Relaxed structures: Ba3Mg2As4

In Ba3Mg2As4, one Ba atom in 12 (6-fold site) was replaced by Rb or Sr. All runs used one cell of 36 atoms, in which the atoms and the lattice relaxed.

Ba3Mg2As4 (C2/m), relaxed in GAM (VASP):
{"group": "C2/m", "cell": {"a": 17.645, "b": 4.696, "c": 7.386, "beta": 112.36}, "sites": [["As", "4i", 0.0121, 0.5, 0.6777], ["As", "4i", 0.2039, 0, 0.1828], ["Ba", "2a", 0, 0, 0], ["Ba", "4i", 0.139, 0, 0.5863], ["Mg", "4i", 0.1799, 0.5, 0.9761]]}

Rb substituting for Ba (6-fold site) in Ba3Mg2As4 (C2/m), 1 in 12, relaxed in r2SCAN (VASP):
{"group": "C2/m", "cell": {"a": 14.801, "b": 9.067, "c": 17.342, "beta": 112.75}, "sites": [["As", "4i", 0.0898, 0, 0.2108], ["As", "4i", 0.0908, 0.5, 0.2064], ["As", "4i", 0.161, 0, 0.4872], ["As", "4i", 0.1621, 0.5, 0.4853], ["As", "8j", 0.0915, 0.2513, 0.7061], ["As", "8j", 0.1621, 0.2545, 0.9854], ["Ba", "2b", 0, 0.5, 0], ["Ba", "4h", 0, 0.2514, 0.5], ["Ba", "4i", 0.2178, 0, 0.8598], ["Ba", "4i", 0.2271, 0.5, 0.8611], ["Ba", "8j", 0.2173, 0.2492, 0.3568], ["Mg", "4i", 0.0117, 0.5, 0.3204], ["Mg", "4i", 0.0118, 0, 0.323], ["Mg", "8j", 0.0148, 0.2494, 0.8234], ["Rb", "2a", 0, 0, 0]]}

Rb substituting for Ba (6-fold site) in Ba3Mg2As4 (C2/m), 1 in 12, relaxed in PBEsol (VASP):
{"group": "C2/m", "cell": {"a": 14.613, "b": 8.993, "c": 17.13, "beta": 112.54}, "sites": [["As", "4i", 0.0926, 0, 0.2112], ["As", "4i", 0.0935, 0.5, 0.2068], ["As", "4i", 0.1606, 0, 0.4887], ["As", "4i", 0.1617, 0.5, 0.4867], ["As", "8j", 0.094, 0.2513, 0.7063], ["As", "8j", 0.1617, 0.2552, 0.9868], ["Ba", "2b", 0, 0.5, 0], ["Ba", "4h", 0, 0.2514, 0.5], ["Ba", "4i", 0.2164, 0, 0.8596], ["Ba", "4i", 0.225, 0.5, 0.8608], ["Ba", "8j", 0.216, 0.2492, 0.357], ["Mg", "4i", 0.0115, 0, 0.3241], ["Mg", "4i", 0.0117, 0.5, 0.3217], ["Mg", "8j", 0.0143, 0.2496, 0.8242], ["Rb", "2a", 0, 0, 0]]}

Rb substituting for Ba (6-fold site) in Ba3Mg2As4 (C2/m), 1 in 12, relaxed in GAM (VASP):
{"group": "C2/m", "cell": {"a": 14.916, "b": 9.28, "c": 17.83, "beta": 112.81}, "sites": [["As", "4i", 0.0891, 0, 0.2072], ["As", "4i", 0.0902, 0.5, 0.2034], ["As", "4i", 0.1622, 0, 0.488], ["As", "4i", 0.1629, 0.5, 0.4863], ["As", "8j", 0.0931, 0.2509, 0.7029], ["As", "8j", 0.1632, 0.2543, 0.9862], ["Ba", "2b", 0, 0.5, 0], ["Ba", "4h", 0, 0.2508, 0.5], ["Ba", "4i", 0.2077, 0, 0.8609], ["Ba", "4i", 0.2149, 0.5, 0.861], ["Ba", "8j", 0.2056, 0.2491, 0.3579], ["Mg", "4i", 0.0094, 0.5, 0.3172], ["Mg", "4i", 0.0099, 0, 0.3192], ["Mg", "8j", 0.015, 0.2501, 0.8202], ["Rb", "2a", 0, 0, 0]]}

Sr substituting for Ba (6-fold site) in Ba3Mg2As4 (C2/m), 1 in 12, relaxed in r2SCAN (VASP):
{"group": "C2/m", "cell": {"a": 14.566, "b": 9.18, "c": 17.11, "beta": 112.07}, "sites": [["As", "4i", 0.0883, 0, 0.2013], ["As", "4i", 0.0913, 0.5, 0.2067], ["As", "4i", 0.1595, 0.5, 0.4872], ["As", "4i", 0.1601, 0, 0.4853], ["As", "8j", 0.0898, 0.2498, 0.707], ["As", "8j", 0.1593, 0.2503, 0.9875], ["Ba", "2b", 0, 0.5, 0], ["Ba", "4h", 0, 0.2491, 0.5], ["Ba", "4i", 0.2166, 0, 0.8609], ["Ba", "4i", 0.2179, 0.5, 0.8606], ["Ba", "8j", 0.2176, 0.2506, 0.3596], ["Mg", "4i", 0.0126, 0, 0.321], ["Mg", "4i", 0.0126, 0.5, 0.323], ["Mg", "8j", 0.0126, 0.2506, 0.8249], ["Sr", "2a", 0, 0, 0]]}

Sr substituting for Ba (6-fold site) in Ba3Mg2As4 (C2/m), 1 in 12, relaxed in PBEsol (VASP):
{"group": "C2/m", "cell": {"a": 14.365, "b": 9.117, "c": 16.885, "beta": 111.84}, "sites": [["As", "4i", 0.0912, 0, 0.202], ["As", "4i", 0.0943, 0.5, 0.2072], ["As", "4i", 0.1592, 0.5, 0.489], ["As", "4i", 0.1599, 0, 0.4872], ["As", "8j", 0.0924, 0.2499, 0.7074], ["As", "8j", 0.1591, 0.2511, 0.9894], ["Ba", "2b", 0, 0.5, 0], ["Ba", "4h", 0, 0.249, 0.5], ["Ba", "4i", 0.2146, 0, 0.8609], ["Ba", "4i", 0.216, 0.5, 0.8606], ["Ba", "8j", 0.216, 0.2505, 0.3596], ["Mg", "4i", 0.0121, 0, 0.3224], ["Mg", "4i", 0.0121, 0.5, 0.3243], ["Mg", "8j", 0.0117, 0.2508, 0.826], ["Sr", "2a", 0, 0, 0]]}

Sr substituting for Ba (6-fold site) in Ba3Mg2As4 (C2/m), 1 in 12, relaxed in GAM (VASP):
{"group": "C2/m", "cell": {"a": 14.676, "b": 9.391, "c": 17.545, "beta": 112.08}, "sites": [["As", "4i", 0.0893, 0, 0.1983], ["As", "4i", 0.0928, 0.5, 0.204], ["As", "4i", 0.1606, 0.5, 0.4882], ["As", "4i", 0.161, 0, 0.4866], ["As", "8j", 0.0911, 0.2498, 0.7045], ["As", "8j", 0.1602, 0.2504, 0.9885], ["Ba", "2b", 0, 0.5, 0], ["Ba", "4h", 0, 0.2494, 0.5], ["Ba", "4i", 0.206, 0, 0.862], ["Ba", "4i", 0.208, 0.5, 0.8613], ["Ba", "8j", 0.2069, 0.2504, 0.3601], ["Mg", "4i", 0.0117, 0, 0.318], ["Mg", "4i", 0.0118, 0.5, 0.3199], ["Mg", "8j", 0.0119, 0.251, 0.8222], ["Sr", "2a", 0, 0, 0]]}
